Relaxed point defects in Mg2ZrPbO6 (R3)

Each is one defect in a periodic cell, named by the atoms that it adds and removes. Nearby atoms may have rearranged, and its site needn't be the most stable one. Unless it was free, the lattice is the bulk crystal's, which may come from another functional.

One O vacancy (Mg16O47Pb8Zr8), relaxed in r2SCAN:
79
Lattice="5.3667 9.2954 0 0 -18.5907 0 0 6.1969 -9.5433" pbc="T T T"
Mg 2.671 4.667 -9.267
Mg 0.009 -9.3 -9.242
Mg 2.676 -4.631 -9.223
Mg 5.326 9.244 -9.221
O 0.777 1.68 -8.45
O 3.634 3.052 -8.484
O 1.059 -10.881 -8.393
O 0.845 -7.651 -8.421
O 3.741 -6.204 -8.375
O 0.816 -4.786 -8.401
O 3.553 -2.925 -8.367
O 3.551 6.348 -8.384
O 3.452 9.202 -8.363
O 1.063 -1.587 -8.337
O 3.514 -0.058 -8.307
O 0.793 4.518 -8.345
Zr 2.565 1.623 -7.664
Zr 0.026 -12.365 -7.518
Zr 2.605 -7.672 -7.539
Zr 0.022 -3.237 -7.506
Pb 2.673 -1.525 -6.761
Pb 2.757 7.772 -6.777
Pb 5.34 12.414 -6.736
Pb 5.203 2.846 -6.397
O 1.828 -9.076 -5.952
O 2.002 -6.35 -5.976
O 4.647 -1.69 -5.953
O 2.022 2.924 -5.995
O 4.551 4.913 -5.953
O 1.593 6.172 -5.958
O 4.301 10.767 -5.968
O 4.538 -4.405 -5.937
O 1.601 -3.149 -5.943
O 1.98 0.315 -5.944
O 4.68 7.63 -5.947
Mg 2.713 4.682 -5.05
Mg 2.672 -4.654 -5.044
Mg 0.018 0.011 -5.036
Mg 0.137 -9.48 -4.9
Mg 0.008 -12.433 -4.461
Mg 2.705 -7.733 -4.495
Mg 0.006 -3.077 -4.486
Mg 2.554 1.561 -4.362
O 3.757 0.007 -3.663
O 3.559 3.202 -3.662
O 1.07 -14.006 -3.625
O 3.724 -9.323 -3.591
O 0.775 -7.882 -3.63
O 3.504 -6.038 -3.597
O 1.041 -4.68 -3.601
O 3.479 -3.214 -3.596
O 0.861 -1.365 -3.613
O 0.735 1.438 -3.591
O 3.486 6.063 -3.584
O 0.838 -10.757 -3.538
Zr 2.705 -1.528 -2.789
Zr 2.706 -10.857 -2.743
Zr 0.005 -6.197 -2.748
Zr 5.323 -6.173 -2.743
Pb 2.667 -4.617 -1.974
Pb 2.662 4.645 -1.979
Pb 5.362 9.307 -1.973
Pb 0.008 -9.298 -1.924
O 1.846 -12.171 -1.183
O 1.974 -9.435 -1.193
O 4.513 -7.512 -1.177
O 1.573 -6.261 -1.181
O 4.635 -4.796 -1.204
O 1.791 -2.842 -1.239
O 4.238 -1.614 -1.205
O 1.966 -0.137 -1.216
O 4.517 1.776 -1.187
O 1.572 3.004 -1.229
O 4.619 4.475 -1.211
O 4.252 7.688 -1.184
Mg 5.334 6.197 -0.273
Mg 2.68 -7.741 -0.239
Mg 5.364 -3.103 -0.15
Mg 2.677 1.557 -0.246
